Relaxed point defects in AgHg2GaSe4 (I-42m)

Each is one defect in a periodic cell, named by the atoms that it adds and removes. Nearby atoms may have rearranged, and its site needn't be the most stable one. Unless it was free, the lattice is the bulk crystal's, which may come from another functional.

One Se vacancy (Ag6Ga6Hg12Se23, charge +2), relaxed in r2SCAN:
47
Lattice="3.048 -9.144 -5.847 3.048 9.144 -5.847 9.144 -3.048 5.847" pbc="T T T"
Ag 6.09 0 -11.683
Hg 6.167 -3.125 -8.786
Se 4.648 -1.437 -7.297
Se 7.536 -4.718 -7.218
Se 10.728 -1.486 -7.186
Se 4.621 4.638 -7.187
Ga 6.077 -6.112 -5.89
Ag 9.102 -3.122 -5.877
Ga 5.687 -0.389 -5.479
Se 7.602 -7.417 -4.532
Se 4.784 -4.579 -4.532
Se 10.79 -4.633 -4.524
Se 7.551 -1.435 -4.518
Se 13.596 -1.431 -4.535
Se 4.634 1.436 -4.467
Se 10.738 1.365 -4.518
Se 7.469 4.63 -4.529
Se 4.671 7.507 -4.537
Hg 2.744 -5.613 -3.366
Hg 6.571 -9.431 -3.344
Hg 9.275 -6.075 -2.897
Hg 12.095 -2.96 -2.919
Hg 2.932 0.011 -2.881
Hg 9.11 0.049 -2.872
Hg 6.171 3 -2.874
Hg 12.12 3.054 -2.936
Hg 9.147 6.014 -2.938
Hg 6.145 -3.012 -2.803
Se 7.812 -4.448 -1.378
Se 10.589 -7.739 -1.337
Se 4.454 -1.597 -1.349
Se 10.555 -1.577 -1.316
Se 1.563 1.633 -1.321
Se 7.721 1.608 -1.278
Se 10.588 4.481 -1.321
Ga 9.121 -9.157 -0.061
Ga 3.041 -3.066 -0.061
Ag 12.197 -6.09 -0.015
Ga 9.169 -3.029 0.028
Ag 6.083 -0.027 0.027
Ag 12.152 -0.007 0.013
Ga 9.17 3.059 0.021
Ag 6.454 -5.752 0.368
Se 10.566 -4.506 1.346
Se 7.693 -1.648 1.355
Se 10.579 1.624 1.359
Hg 9.123 -0.007 2.876

One Se vacancy (Ag6Ga6Hg12Se23, charge -2), relaxed in r2SCAN:
47
Lattice="3.048 -9.144 -5.847 3.048 9.144 -5.847 9.144 -3.048 5.847" pbc="T T T"
Ag 6.121 -0.058 -11.493
Hg 6.118 -2.887 -8.995
Hg 6.446 2.017 -7.549
Se 10.741 -1.29 -7.353
Se 7.442 -4.591 -7.261
Se 4.894 4.548 -7.333
Se 4.493 -1.569 -7.235
Ag 9.156 -2.927 -6.027
Ga 5.775 0.078 -5.976
Ga 12.239 -0.126 -5.859
Ga 6.02 6.076 -5.861
Ga 6.121 -6.047 -5.836
Ag 3.133 -3.319 -5.733
Se 7.408 -1.282 -4.715
Se 7.537 -7.577 -4.628
Se 10.735 -4.631 -4.632
Se 10.772 1.408 -4.578
Se 7.518 4.593 -4.554
Se 13.754 -1.295 -4.384
Se 4.454 1.418 -4.428
Se 4.909 7.615 -4.391
Se 4.603 -4.958 -4.315
Hg 5.96 -3.019 -3.214
Hg 9.105 -6.12 -3.067
Hg 12.265 -3.029 -3.102
Hg 9.106 -0.018 -3.027
Hg 12.246 2.898 -2.916
Hg 5.992 3.049 -2.938
Hg 9.091 6.072 -2.883
Hg 2.901 -0.072 -2.809
Hg 6.192 -7.903 -2.069
Se 7.776 -4.338 -1.519
Se 10.528 -7.714 -1.374
Se 4.484 -1.678 -1.373
Se 10.601 -1.6 -1.439
Se 7.704 1.621 -1.415
Se 10.65 4.464 -1.364
Se 1.564 1.643 -1.289
Ag 12.233 0.099 -0.154
Ag 6.168 -5.946 -0.111
Ga 9.207 -3.045 -0.062
Ga 9.141 3.064 -0.077
Ag 6.131 -0.064 -0.046
Se 10.584 -4.543 1.291
Se 7.748 -1.681 1.325
Se 10.539 1.624 1.285
Hg 9.128 -0.001 2.922

One Se vacancy (Ag6Ga6Hg12Se23, charge -1, atomic moments summing to 0.7 μB), relaxed in r2SCAN:
47
Lattice="3.048 -9.144 -5.847 3.048 9.144 -5.847 9.144 -3.048 5.847" pbc="T T T"
Ag 6.123 -0.037 -11.483
Hg 6.124 -2.891 -8.998
Hg 6.577 2.115 -7.547
Se 4.872 4.53 -7.354
Se 7.435 -4.605 -7.256
Se 10.726 -1.298 -7.342
Se 4.538 -1.511 -7.237
Ag 9.126 -2.937 -6.03
Ga 12.237 -0.121 -5.857
Ga 5.814 0.074 -5.927
Ga 6.014 6.064 -5.879
Ga 6.097 -6.041 -5.832
Ag 3.144 -3.266 -5.716
Se 7.418 -1.292 -4.686
Se 7.538 -7.545 -4.573
Se 10.743 -4.603 -4.636
Se 10.734 1.375 -4.578
Se 7.528 4.575 -4.595
Se 4.482 1.453 -4.461
Se 13.753 -1.276 -4.384
Se 4.905 7.607 -4.404
Se 4.581 -4.959 -4.307
Hg 5.939 -3.02 -3.2
Hg 12.262 -2.995 -3.099
Hg 9.199 -6.09 -3.04
Hg 9.085 -0.041 -2.968
Hg 12.208 2.924 -2.936
Hg 6.013 3.074 -2.94
Hg 9.096 6.048 -2.93
Hg 2.91 -0.067 -2.839
Hg 6.213 -8.07 -2.204
Se 7.738 -4.375 -1.528
Se 10.546 -7.714 -1.356
Se 4.473 -1.663 -1.372
Se 10.576 -1.624 -1.413
Se 7.678 1.628 -1.388
Se 10.638 4.478 -1.359
Se 1.579 1.632 -1.299
Ag 12.199 0.115 -0.153
Ag 6.197 -6.043 -0.147
Ga 9.159 -3.066 -0.059
Ga 9.137 3.064 -0.067
Ag 6.111 -0.059 -0.028
Se 10.568 -4.542 1.288
Se 7.731 -1.67 1.33
Se 10.532 1.63 1.299
Hg 9.134 -0.007 2.928

One Hg vacancy (Ag6Ga6Hg11Se24, charge -2), relaxed in r2SCAN:
47
Lattice="3.048 -9.144 -5.847 3.048 9.144 -5.847 9.144 -3.048 5.847" pbc="T T T"
Hg 6.083 -2.974 -8.786
Hg 9.038 0.143 -8.637
Se 4.911 4.566 -7.359
Se 7.27 1.53 -7.339
Se 7.52 -4.654 -7.203
Se 10.768 -1.403 -7.213
Se 4.629 -1.451 -7.14
Ag 9.031 2.945 -5.996
Ag 3.162 3.155 -6.002
Ga 6.16 0.011 -5.883
Ga 5.999 6.094 -5.888
Ga 6.063 -6.031 -5.812
Ag 9.162 -3.038 -5.843
Ga 12.223 -0.055 -5.794
Ag 3.152 -3.191 -5.723
Ag 15.106 -2.894 -5.737
Se 7.516 -7.536 -4.52
Se 10.792 -4.667 -4.462
Se 7.503 -1.444 -4.467
Se 4.657 1.405 -4.532
Se 10.747 1.461 -4.544
Se 7.507 4.681 -4.545
Se 4.663 7.586 -4.516
Se 4.549 -4.935 -4.344
Se 13.736 -1.158 -4.319
Hg 5.93 -3.152 -3.063
Hg 12.371 -2.962 -3.048
Hg 6.08 3.045 -2.969
Hg 9.085 -6.1 -2.901
Hg 3.043 -0.042 -2.945
Hg 9.21 -0.02 -2.93
Hg 9.12 6.066 -2.935
Hg 12.261 2.891 -2.789
Se 7.739 1.637 -1.357
Se 10.558 -7.715 -1.332
Se 7.679 -4.447 -1.343
Se 4.486 -1.632 -1.333
Se 10.619 -1.649 -1.342
Se 1.645 1.608 -1.339
Se 10.604 4.492 -1.327
Ga 9.173 -3.071 -0.004
Ag 6.111 -0.002 -0.009
Ga 9.158 3.068 0.01
Se 10.554 -4.534 1.346
Se 7.741 -1.636 1.348
Se 10.597 1.606 1.317
Hg 9.161 0.004 2.953

One Ga vacancy (Ag6Ga5Hg12Se24, charge -3), relaxed in r2SCAN:
47
Lattice="3.048 -9.144 -5.847 3.048 9.144 -5.847 9.144 -3.048 5.847" pbc="T T T"
Ag 6.053 -0.036 -11.582
Hg 5.887 -2.935 -8.68
Se 7.511 -4.621 -7.177
Se 10.759 -1.386 -7.209
Se 4.722 4.656 -7.192
Se 4.778 -1.318 -7.033
Se 7.409 1.309 -7.041
Ag 9.054 2.978 -5.947
Ga 6.089 -6.051 -5.846
Ga 12.201 -0.024 -5.812
Ag 9.096 -2.937 -5.718
Ag 3.173 3.003 -5.708
Se 7.534 -7.54 -4.559
Se 7.403 -1.308 -4.64
Se 4.796 1.293 -4.646
Se 10.766 -4.669 -4.542
Se 4.668 -4.617 -4.519
Se 10.742 1.394 -4.493
Se 7.485 4.644 -4.493
Se 13.612 -1.393 -4.416
Se 4.693 7.502 -4.439
Hg 9.118 -6.081 -2.954
Hg 6.306 -2.956 -3.02
Hg 9.098 -0.301 -3.012
Hg 3.144 0.228 -3.014
Hg 5.818 2.968 -3.003
Hg 12.22 2.97 -2.928
Hg 9.066 6.078 -2.919
Hg 5.972 -8.934 -2.848
Hg 3.32 -6.175 -2.838
Hg 12.305 -3.24 -2.828
Se 7.748 1.634 -1.474
Se 4.455 -1.639 -1.417
Se 10.573 4.465 -1.352
Se 10.563 -7.718 -1.346
Se 7.711 -4.495 -1.3
Se 10.624 -1.64 -1.302
Se 1.594 1.608 -1.291
Ag 6.129 -0.007 -0.153
Ag 12.205 -6.003 -0.146
Ga 9.107 3.009 -0.059
Ga 9.179 -3.058 0.021
Ga 3.064 -3.01 0.002
Se 7.701 -1.633 1.338
Se 10.573 1.612 1.304
Se 10.578 -4.461 1.399
Hg 9.161 -0.009 2.916

One Ga vacancy (Ag6Ga5Hg12Se24, charge -2, atomic moments summing to 0.7 μB), relaxed in r2SCAN:
47
Lattice="3.048 -9.144 -5.847 3.048 9.144 -5.847 9.144 -3.048 5.847" pbc="T T T"
Ag 6.06 -0.008 -11.573
Hg 5.885 -2.925 -8.702
Se 7.503 -4.627 -7.199
Se 10.751 -1.382 -7.21
Se 4.717 4.643 -7.194
Se 4.779 -1.324 -7.037
Se 7.412 1.314 -7.034
Ag 9.101 2.963 -5.96
Ga 6.094 -6.055 -5.849
Ag 9.092 -2.958 -5.798
Ga 12.201 -0.029 -5.814
Ag 3.17 2.993 -5.781
Se 7.529 -7.541 -4.556
Se 7.404 -1.308 -4.641
Se 4.802 1.292 -4.642
Se 10.756 -4.661 -4.537
Se 4.667 -4.61 -4.533
Se 10.736 1.388 -4.487
Se 7.5 4.629 -4.509
Se 13.615 -1.382 -4.405
Se 4.69 7.506 -4.44
Hg 9.123 -6.097 -2.953
Hg 6.264 -2.942 -3.005
Hg 9.073 -0.244 -2.99
Hg 3.147 0.208 -2.999
Hg 5.883 2.964 -2.994
Hg 5.966 -8.931 -2.851
Hg 12.194 2.986 -2.928
Hg 9.07 6.057 -2.91
Hg 3.337 -6.163 -2.839
Hg 12.326 -3.241 -2.846
Se 4.448 -1.641 -1.408
Se 7.74 1.628 -1.439
Se 10.562 -7.716 -1.333
Se 7.712 -4.478 -1.319
Se 10.619 -1.644 -1.312
Se 1.601 1.605 -1.3
Se 10.581 4.471 -1.328
Ag 12.204 -5.994 -0.133
Ag 6.119 -0.017 -0.121
Ga 9.169 -3.051 0.027
Ga 3.053 -3.02 0.016
Ga 9.12 3.018 -0.034
Se 10.576 1.594 1.311
Se 10.578 -4.467 1.398
Se 7.69 -1.639 1.35
Hg 9.143 -0.012 2.926

One interstitial Se atom (Ag6Ga6Hg12Se25, charge -2), loosely relaxed in r2SCAN:
49
Lattice="3.048 -9.144 -5.847 3.048 9.144 -5.847 9.144 -3.048 5.847" pbc="T T T"
Hg 6.145 -3.099 -8.889
Hg 9.213 -0.124 -8.816
Se 4.811 -1.232 -7.443
Se 7.372 -4.789 -7.272
Se 7.544 1.471 -7.315
Se 4.601 4.587 -7.28
Se 10.455 -1.764 -7.075
Ga 5.885 -6.13 -5.859
Ga 6.158 0.076 -5.923
Ga 6.038 6.018 -5.943
Ag 8.869 -3.322 -5.732
Ag 3.572 -2.376 -5.573
Se 13.561 -1.48 -4.742
Se 10.711 1.33 -4.671
Se 7.474 4.612 -4.589
Se 4.633 7.491 -4.646
Se 7.289 -7.413 -4.528
Se 10.73 -4.783 -4.48
Se 4.672 -4.553 -4.453
Se 7.468 -1.408 -4.509
Se 4.677 1.428 -4.537
Hg 2.969 -6.154 -3.117
Hg 12.085 -2.91 -3.11
Hg 9.135 0.042 -2.971
Hg 6.141 3.02 -2.915
Se 9.463 -8.82 -2.79
Hg 6.181 -3.096 -2.834
Hg 3.109 0.117 -2.793
Hg 12.092 -8.674 -2.502
Hg 9.813 -6.192 -2.445
Se 7.862 -4.643 -1.481
Se 10.467 4.327 -1.523
Se 10.536 -1.662 -1.387
Se 1.427 1.653 -1.414
Se 4.483 -1.651 -1.312
Se 7.64 1.526 -1.295
Ga 9.151 -9.129 -0.354
Se 10.991 -7.325 -0.284
Ag 12.072 5.937 -0.188
Ag 6.106 -6.07 -0.108
Ga 9.138 -3.194 -0.052
Ag 12.131 -0.044 -0.018
Ga 9.124 2.997 -0.037
Ag 6.003 0.003 0.239
Se 7.779 -1.813 1.224
Se 10.487 1.556 1.361
Se 10.634 -4.366 1.475
Hg 9.151 -6.205 2.703
Hg 6.001 -2.938 2.838

One interstitial Se atom (Ag6Ga6Hg12Se25, charge -1, atomic moments summing to 0.7 μB), loosely relaxed in r2SCAN:
49
Lattice="3.048 -9.144 -5.847 3.048 9.144 -5.847 9.144 -3.048 5.847" pbc="T T T"
Hg 6.14 -3.081 -8.875
Se 4.79 -1.259 -7.4
Se 7.382 -4.788 -7.283
Se 7.546 1.453 -7.302
Se 4.621 4.609 -7.275
Se 10.47 -1.735 -7.102
Ga 5.914 -6.156 -5.894
Ga 6.146 0.073 -5.914
Ga 6.054 6.028 -5.924
Ag 8.862 -3.288 -5.762
Ag 3.534 -2.436 -5.524
Se 13.58 -1.466 -4.72
Se 10.709 1.344 -4.649
Se 7.479 4.608 -4.576
Se 4.635 7.499 -4.639
Se 7.327 -7.374 -4.484
Se 10.747 -4.727 -4.523
Se 4.657 -4.61 -4.477
Se 7.474 -1.406 -4.514
Se 4.67 1.43 -4.542
Hg 2.972 -6.167 -3.063
Hg 12.127 -2.927 -3.078
Hg 6.149 -9.258 -2.99
Hg 6.122 -3.065 -2.887
Hg 9.109 0.041 -2.946
Hg 6.145 2.998 -2.912
Hg 3.127 0.047 -2.849
Se 9.514 -8.741 -2.687
Hg 9.74 -6.08 -2.524
Se 7.803 -4.601 -1.473
Se 10.461 4.343 -1.517
Se 10.543 -1.652 -1.398
Se 1.468 1.591 -1.418
Se 4.509 -1.633 -1.288
Se 7.615 1.508 -1.272
Se 11.033 -7.332 -0.462
Ga 9.098 -9.17 -0.267
Ag 12.062 5.937 -0.18
Ag 6.095 -6.082 -0.106
Ga 9.12 -3.156 -0.082
Ga 9.108 2.996 -0.055
Ag 12.148 -0.038 -0.036
Ag 5.975 -0.029 0.367
Se 7.812 -1.774 1.281
Se 10.52 1.585 1.322
Se 10.581 -4.392 1.437
Hg 9.129 -6.203 2.753
Hg 5.997 -2.962 2.832
Hg 9.133 0.336 3.202

One interstitial Ag atom (Ag7Ga6Hg12Se24, charge +1), relaxed in r2SCAN:
49
Lattice="3.048 -9.144 -5.847 3.048 9.144 -5.847 9.144 -3.048 5.847" pbc="T T T"
Hg 6.318 -2.929 -8.612
Se 4.662 -1.457 -7.158
Se 10.71 -1.348 -7.171
Se 7.518 1.429 -7.201
Se 7.59 -4.684 -7.127
Se 4.644 4.669 -7.13
Ga 6.083 0.027 -5.864
Ag 9.149 3.006 -5.859
Ga 6.116 -6.115 -5.829
Ag 3.054 -3.114 -5.847
Ag 9.129 -2.964 -5.818
Se 7.587 -7.561 -4.565
Se 4.559 1.404 -4.587
Se 4.69 -4.693 -4.496
Se 10.73 -4.617 -4.512
Se 7.447 -1.426 -4.49
Se 13.682 -1.358 -4.523
Se 10.789 1.444 -4.492
Se 7.52 4.647 -4.535
Se 4.671 7.562 -4.53
Hg 12.428 -3.167 -3.106
Hg 5.868 3.119 -3.125
Hg 6.097 -9.068 -2.986
Hg 9.106 -6.081 -2.956
Hg 9.149 -0.028 -3.036
Hg 3.047 -6.029 -2.863
Hg 6.061 -3.07 -2.884
Hg 3.071 -0.072 -2.915
Hg 12.214 3.044 -2.894
Hg 8.913 5.988 -2.745
Se 7.711 1.779 -1.467
Se 10.549 -7.693 -1.363
Se 10.588 -1.798 -1.449
Se 1.677 1.609 -1.36
Se 7.693 -4.522 -1.345
Se 4.512 -1.6 -1.296
Se 10.6 4.518 -1.34
Ga 9.155 -9.121 0.002
Ga 9.158 -3.156 0.012
Ga 3.056 -3.027 0.005
Ag 6.275 -0.018 -0.021
Ag 9.148 -0.003 -0.002
Ag 12.018 0.031 -0.026
Ga 9.136 3.14 -0.001
Se 10.61 -4.546 1.353
Se 7.709 -1.801 1.45
Se 10.574 1.79 1.46
Hg 9.139 -0.018 3.027
Ag 9.155 -2.998 5.813

One interstitial Hg atom (Ag6Ga6Hg13Se24, charge +2), relaxed in r2SCAN:
49
Lattice="3.048 -9.144 -5.847 3.048 9.144 -5.847 9.144 -3.048 5.847" pbc="T T T"
Hg 6.421 -2.895 -8.48
Se 7.641 -4.78 -7.192
Se 4.655 -1.47 -7.153
Se 7.464 1.479 -7.228
Se 4.633 4.718 -7.212
Se 10.573 -1.276 -7.145
Ag 9.022 -2.983 -5.858
Ga 6.071 0.042 -5.881
Ag 9.118 3.02 -5.893
Ga 6.211 -6.162 -5.814
Ga 12.047 0.056 -5.759
Se 10.86 -4.498 -4.654
Se 7.648 -7.624 -4.552
Se 4.596 1.494 -4.629
Se 7.532 4.719 -4.594
Se 4.749 -4.725 -4.53
Se 7.426 -1.406 -4.496
Se 13.576 -1.344 -4.51
Se 4.601 7.574 -4.54
Se 10.658 1.474 -4.432
Hg 9.076 -5.803 -3.335
Hg 3.209 -0.27 -3.265
Hg 6.133 3.001 -3.104
Hg 5.993 -9.004 -3.016
Hg 3.012 -5.999 -2.938
Hg 12.311 -3.082 -2.922
Hg 6.058 -3.033 -2.878
Hg 9.076 -0.047 -2.936
Hg 8.712 6.065 -2.678
Hg 12.15 -9.237 -1.507
Se 7.708 -4.593 -1.456
Se 10.591 4.644 -1.498
Se 10.287 -7.63 -1.388
Se 10.566 -1.671 -1.423
Se 1.887 1.436 -1.351
Se 7.745 1.706 -1.395
Se 4.459 -1.564 -1.346
Ga 9.168 -3.18 -0.166
Ga 9.205 3.206 -0.17
Ag 12.21 -6.307 -0.096
Ag 6.277 -0.062 -0.06
Ag 12.045 0.077 -0.082
Ag 12.135 -12.078 -0.037
Ga 2.998 -2.991 -0.027
Se 10.578 -4.603 1.189
Se 7.643 -1.927 1.269
Hg 9.168 0.017 1.346
Se 10.696 1.948 1.285
Hg 9.143 -6.069 2.882

One interstitial Ga atom (Ag6Ga7Hg12Se24, charge +3), relaxed in r2SCAN:
49
Lattice="3.048 -9.144 -5.847 3.048 9.144 -5.847 9.144 -3.048 5.847" pbc="T T T"
Hg 6.499 -2.92 -8.448
Se 4.643 -1.498 -7.216
Se 10.672 -1.235 -7.21
Se 7.514 1.435 -7.185
Se 7.697 -4.773 -7.096
Se 4.672 4.695 -7.138
Ag 3.064 -3.121 -5.853
Ag 9.191 -2.912 -5.867
Ga 6.076 -0.008 -5.92
Ga 6.125 -6.125 -5.802
Ag 9.142 2.993 -5.847
Ga 6.1 6.11 -5.791
Se 4.536 1.297 -4.593
Se 7.576 -7.531 -4.502
Se 4.699 -4.671 -4.523
Se 10.755 -4.571 -4.519
Se 7.353 -1.543 -4.548
Se 13.698 -1.256 -4.522
Se 10.839 1.523 -4.48
Se 7.54 4.632 -4.498
Se 4.586 7.529 -4.545
Hg 9.116 -0.059 -3.46
Hg 12.61 -3.2 -3.253
Hg 5.733 3.145 -3.287
Hg 5.972 -9.04 -3.071
Hg 9.102 -5.992 -2.998
Hg 3.072 -0.192 -2.923
Hg 3.113 -5.983 -2.839
Hg 6.035 -3.147 -2.807
Hg 8.738 5.949 -2.58
Se 10.497 -7.612 -1.358
Se 10.423 -1.587 -1.4
Se 7.876 1.56 -1.381
Se 7.704 -4.528 -1.303
Se 4.509 -1.636 -1.264
Se 1.764 1.525 -1.321
Se 10.579 4.555 -1.331
Ag 12.201 -0.005 -0.058
Ag 12.147 -12.08 -0.015
Ga 9.137 -9.076 -0.007
Ga 9.166 -3.158 0.017
Ag 6.103 0.016 -0.003
Ga 9.162 -0.01 -0.015
Ga 9.141 3.149 0.009
Se 10.599 -4.56 1.328
Se 7.869 -1.573 1.374
Se 10.436 1.566 1.373
Hg 9.19 -6.04 3.019
Hg 9.138 -0.052 3.406

One interstitial Ga atom (Ag6Ga7Hg12Se24, charge +2, atomic moments summing to 0.7 μB), loosely relaxed in r2SCAN:
49
Lattice="3.048 -9.144 -5.847 3.048 9.144 -5.847 9.144 -3.048 5.847" pbc="T T T"
Hg 6.186 -3.011 -8.793
Hg 6.098 2.998 -8.769
Hg 9.063 -0.283 -8.602
Se 7.574 -4.658 -7.195
Se 4.722 -1.473 -7.2
Se 7.567 1.407 -7.213
Se 4.741 4.676 -7.22
Se 10.812 -1.556 -7.127
Ga 6.1 -5.999 -5.868
Ga 6.145 -0.021 -5.867
Ag 3.169 2.972 -5.943
Ag 9.259 -3.217 -5.769
Ga 12.183 -0.045 -5.822
Ag 9.155 2.995 -5.837
Se 7.592 -1.478 -4.578
Se 4.685 7.548 -4.582
Se 10.842 -4.911 -4.469
Se 4.601 -4.663 -4.539
Se 13.618 -1.462 -4.506
Se 4.726 1.396 -4.517
Se 10.785 1.412 -4.501
Se 7.516 4.639 -4.503
Se 7.421 -7.502 -4.399
Ga 10.255 -7.375 -4.212
Hg 5.886 -2.836 -3.118
Hg 9.144 -0.048 -2.966
Hg 3.009 0.069 -2.968
Hg 12.242 -3.101 -2.887
Hg 6.093 3.021 -2.918
Hg 8.303 -6.149 -2.267
Se 10.706 4.534 -1.484
Se 10.419 -7.671 -1.447
Se 10.613 -1.628 -1.391
Se 7.799 1.629 -1.35
Se 4.463 -1.51 -1.317
Se 1.625 1.675 -1.327
Se 7.422 -4.107 -1.155
Ga 9.343 3.126 -0.159
Ag 12.153 -6.136 -0.139
Ga 3.097 -3.045 -0.008
Ga 9.227 -2.991 0.029
Ag 6.075 -0.02 0.105
Se 10.762 1.669 1.198
Se 10.634 -4.478 1.283
Se 7.81 -1.573 1.41
Hg 6.095 -3.066 2.832
Hg 9.432 0.066 2.799
Hg 9.261 -6.141 2.852
Ag 9.148 -3.01 5.82

Se in place of one Ag atom (Ag5Ga6Hg12Se25, charge +1), relaxed in r2SCAN:
48
Lattice="3.048 -9.144 -5.847 3.048 9.144 -5.847 9.144 -3.048 5.847" pbc="T T T"
Hg 5.956 -3.082 -8.836
Se 7.521 -4.625 -7.263
Se 4.662 -1.395 -7.251
Se 10.797 -1.403 -7.267
Se 7.505 1.443 -7.197
Se 4.642 4.651 -7.188
Ag 9.173 -3.013 -5.95
Ga 6.081 0.01 -5.866
Ga 6.123 6.02 -5.88
Ga 6.176 -5.998 -5.796
Ag 3.084 -2.963 -5.843
Ag 9.135 3.014 -5.818
Se 3.583 -8.61 -5.519
Se 10.71 -4.71 -4.587
Se 7.525 -1.44 -4.575
Se 7.565 -7.485 -4.499
Se 4.696 -4.596 -4.509
Se 13.604 -1.303 -4.51
Se 4.618 1.389 -4.502
Se 10.752 1.416 -4.492
Se 7.517 4.616 -4.484
Se 4.763 7.473 -4.488
Hg 3.134 -0.283 -3.069
Hg 12.156 -3.141 -3.042
Hg 9.12 -0.046 -2.954
Hg 6.117 -9.051 -2.917
Hg 3.121 -5.998 -2.903
Hg 9.128 -6.023 -2.897
Hg 6.175 -3.021 -2.923
Hg 6.08 2.989 -2.918
Hg 12.042 3.052 -2.807
Hg 9.155 5.893 -2.794
Se 10.595 -1.664 -1.403
Se 7.647 1.506 -1.353
Se 1.709 1.711 -1.352
Se 10.58 -7.64 -1.304
Se 7.696 -4.474 -1.307
Se 4.504 -1.653 -1.312
Se 10.567 4.434 -1.15
Ga 9.097 -9.1 -0.066
Ga 9.175 -3.048 -0.016
Ag 12.169 -0.042 -0.033
Ga 9.076 2.943 -0.048
Ag 6.08 -0.062 0.084
Se 10.503 1.511 1.329
Se 10.479 -4.559 1.359
Se 7.654 -1.76 1.367
Hg 8.817 0.059 2.801

Se in place of one Ga atom (Ag6Ga5Hg12Se25, charge +1), relaxed in r2SCAN:
48
Lattice="3.048 -9.144 -5.847 3.048 9.144 -5.847 9.144 -3.048 5.847" pbc="T T T"
Hg 6.141 -3.082 -8.823
Se 7.609 1.537 -7.263
Se 7.511 -4.665 -7.181
Se 4.607 -1.509 -7.231
Se 10.777 -1.443 -7.194
Se 4.666 4.679 -7.177
Ag 9.191 -3.09 -5.885
Ga 6.101 -6.105 -5.842
Se 6.109 0.014 -5.807
Ga 12.191 -0.006 -5.844
Se 7.533 -7.532 -4.523
Se 4.676 -4.672 -4.514
Se 10.757 -4.706 -4.512
Se 13.624 -1.446 -4.515
Se 10.768 1.421 -4.508
Se 7.524 4.672 -4.507
Se 4.665 7.544 -4.514
Se 7.61 -1.581 -4.423
Se 4.557 1.544 -4.433
Hg 2.986 -6.044 -2.97
Hg 12.151 -3.043 -2.979
Hg 6.151 -9.178 -2.948
Hg 9.137 -6.125 -2.931
Hg 2.97 -0.028 -2.882
Hg 9.201 -0.009 -2.911
Hg 12.178 3.043 -2.912
Hg 6.137 3.089 -2.874
Hg 6.032 -3.12 -2.839
Se 7.729 1.599 -1.361
Se 10.561 -7.735 -1.347
Se 7.759 -4.479 -1.343
Se 4.472 -1.601 -1.33
Se 10.602 -1.638 -1.332
Se 1.603 1.642 -1.338
Se 10.572 4.476 -1.344
Ag 6.14 -6.052 0.013
Ag 12.152 -6.138 0.014
Ga 3.052 -3.039 0.011
Ga 9.158 -3.042 0.015
Ag 6.111 0.004 -0.012
Ag 12.133 0.058 -0.026
Ga 9.145 3.044 -0.017
Se 10.569 -4.493 1.345
Se 7.713 -1.624 1.329
Se 10.541 1.626 1.358
Hg 6.112 -3.057 2.909
Hg 9.117 -0.012 2.914
Ag 9.142 -3.046 5.813

Ag in place of one Se atom (Ag7Ga6Hg12Se23, charge +3), relaxed in r2SCAN:
48
Lattice="3.048 -9.144 -5.847 3.048 9.144 -5.847 9.144 -3.048 5.847" pbc="T T T"
Ag 5.304 -0.79 -9.466
Hg 6.409 -3.371 -8.864
Se 7.694 -4.735 -7.154
Se 10.73 -1.46 -7.166
Se 4.684 4.661 -7.211
Se 4.632 -1.573 -7.102
Ga 6.128 -6.063 -5.876
Ag 9.106 -3.019 -5.817
Ag 3.109 3.121 -5.805
Ga 5.721 -0.335 -5.425
Se 4.713 7.584 -4.589
Se 7.637 -7.397 -4.538
Se 10.786 -4.608 -4.515
Se 4.892 -4.512 -4.499
Se 7.589 -1.364 -4.459
Se 10.769 1.43 -4.514
Se 7.49 4.674 -4.507
Se 13.497 -1.34 -4.362
Se 4.661 1.486 -4.432
Hg 2.857 -5.562 -3.405
Hg 6.602 -9.382 -3.315
Hg 9.254 -6.061 -2.883
Hg 2.988 -0.024 -2.877
Hg 9.172 0.126 -2.877
Hg 6.285 2.948 -2.89
Hg 12.138 3.076 -2.886
Hg 9.143 6.016 -2.88
Hg 11.834 -3.092 -2.658
Hg 6.223 -2.927 -2.723
Se 10.583 -7.743 -1.35
Se 1.672 1.73 -1.402
Se 7.854 -4.416 -1.345
Se 4.502 -1.546 -1.307
Se 10.66 4.557 -1.263
Se 10.544 -1.47 -1.191
Se 7.798 1.638 -1.226
Ag 12.121 -11.819 -0.117
Ga 9.113 -9.129 -0.06
Ga 3.085 -3.056 -0.089
Ga 9.227 3.125 0.044
Ga 9.174 -2.994 0.091
Ag 6.15 0.006 0.058
Ag 12.084 -6.237 0.154
Ag 6.445 -5.722 0.361
Se 10.577 -4.48 1.385
Se 7.682 -1.643 1.403
Se 10.6 1.649 1.372
Hg 9.117 0.016 2.86

Ag in place of one Se atom (Ag7Ga6Hg12Se23, charge -1), relaxed in r2SCAN:
48
Lattice="3.048 -9.144 -5.847 3.048 9.144 -5.847 9.144 -3.048 5.847" pbc="T T T"
Hg 6.089 -2.926 -8.879
Se 10.611 -1.202 -7.508
Se 7.572 -4.595 -7.28
Se 4.857 4.422 -7.316
Se 4.776 -1.385 -7.154
Ag 7.209 2.397 -6.505
Ag 9.276 -2.918 -6.027
Ga 6.201 -6.023 -5.926
Ga 6.074 5.97 -5.868
Ga 6.235 0.218 -5.783
Ag 3.139 3.068 -5.812
Ag 3.12 8.938 -5.758
Se 4.725 -4.568 -4.651
Se 7.503 -7.539 -4.59
Se 10.781 -4.634 -4.611
Se 13.539 -1.553 -4.633
Se 7.497 4.441 -4.567
Se 7.503 -1.557 -4.542
Se 10.759 1.191 -4.456
Se 4.431 1.257 -4.357
Se 4.871 7.479 -4.443
Hg 3.301 -6.4 -3.344
Hg 9.189 -6.177 -3.1
Hg 12.225 -3.175 -2.866
Hg 6.066 -3.062 -2.896
Hg 9.016 -0.26 -2.871
Hg 5.918 2.845 -2.905
Hg 12.235 2.813 -2.915
Hg 9.039 6.063 -2.865
Hg 5.449 -8.226 -2.741
Hg 2.857 -0.048 -2.712
Se 10.559 -7.701 -1.367
Se 7.85 -4.463 -1.43
Se 7.731 1.568 -1.374
Se 10.612 4.397 -1.423
Se 4.46 -1.7 -1.293
Se 10.645 -1.649 -1.285
Se 1.528 1.688 -1.217
Ga 9.094 -9.231 -0.159
Ag 12.178 -6 -0.086
Ga 9.19 -3.07 0.031
Ag 6.112 -0.045 0.009
Ga 9.155 3.022 -0.05
Ag 6.647 -5.882 0.341
Se 10.576 1.613 1.32
Se 10.532 -4.556 1.405
Se 7.71 -1.692 1.366
Hg 9.139 -0.013 2.905
